Monoclinic CdHg2In3Sb3S3 from first principles

This crystal was modelled from CdInSbS (R3m; itself a constructed crystal) by replacing 66.7% of the Cd by Hg in an ordered pattern.

How was it computed?
r2SCAN: meta-GGA DFT, gave the structure
HSE06: hybrid DFT, relaxed for itself
PBEsol: plane-wave DFT, relaxed for itself

Computing times, on virtual CPUs of a shared Intel Xeon server
Method | k-points | One run
r2SCAN | 4×4×4 | 2.6 min on 1 CPU
PBEsol | 4×4×4 | 1.7 min on 1 CPU
HSE06 | 2×2×2 | 2.7 min on 1 CPU
One run is the wall time to compute the 12-atom cell from scratch, at fixed geometry with those k-points, plus any analysis of its bands, orbitals and charges, which differs between methods. Semilocal runs correct the energies, forces and stresses of HSE06 for a coarse k-mesh, and a single run's time leaves them out.

Spin-orbit coupling is left out of the properties listed below, though the crystal holds Hg and Sb. The formation energy's elemental references include the S8 molecule. The HSE06 k-mesh is coarse, which can put its gap about 0.1 eV off. A review of the runs doubts the band gap and harmonic-mean electron mass from HSE06, as the k-mesh, or the interpolation on it, may be too coarse. A review of the runs doubts the volume per atom and band gap from HSE06, as this method may have relaxed the cell to another structure than the given one.

Where are the atoms?
data_CdHg2In3Sb3S3
_symmetry_space_group_name_H-M 'Cm'
_symmetry_Int_Tables_number 8
_cell_length_a 7.731
_cell_length_b 13.43
_cell_length_c 7.578
_cell_angle_alpha 90
_cell_angle_beta 109.79
_cell_angle_gamma 90
loop_
_atom_site_label
_atom_site_fract_x
_atom_site_fract_y
_atom_site_fract_z
S1 0.0375 0 0.1179
S2 0.0409 0.3351 0.1178
Hg1 0.1654 0.1651 0.9839
Cd1 0.674 0 0.0219
In1 0.1635 0 0.4695
In2 0.1502 0.3366 0.4693
Sb1 0.5417 0 0.6267
Sb2 0.032 0.1664 0.6015

What does the calculation predict?
Property | Method and value
Band gap (eV) | r2SCAN gives 0.00, HSE06 gives 0.36, PBEsol gives 0.00
Formation energy (eV/atom) | r2SCAN gives −0.321, HSE06 gives −0.310, PBEsol gives −0.188
Volume per atom (Å³) | r2SCAN gives 30.84, HSE06 gives 31.43, PBEsol gives 30.07
Bulk modulus (GPa) | PBEsol gives 45
Harmonic-mean electron mass (m_e) | HSE06 gives 0.075

It has no band gap in r2SCAN.

What is known of its stability?
At 0 K, r2SCAN finds no imaginary vibration at the zone centre.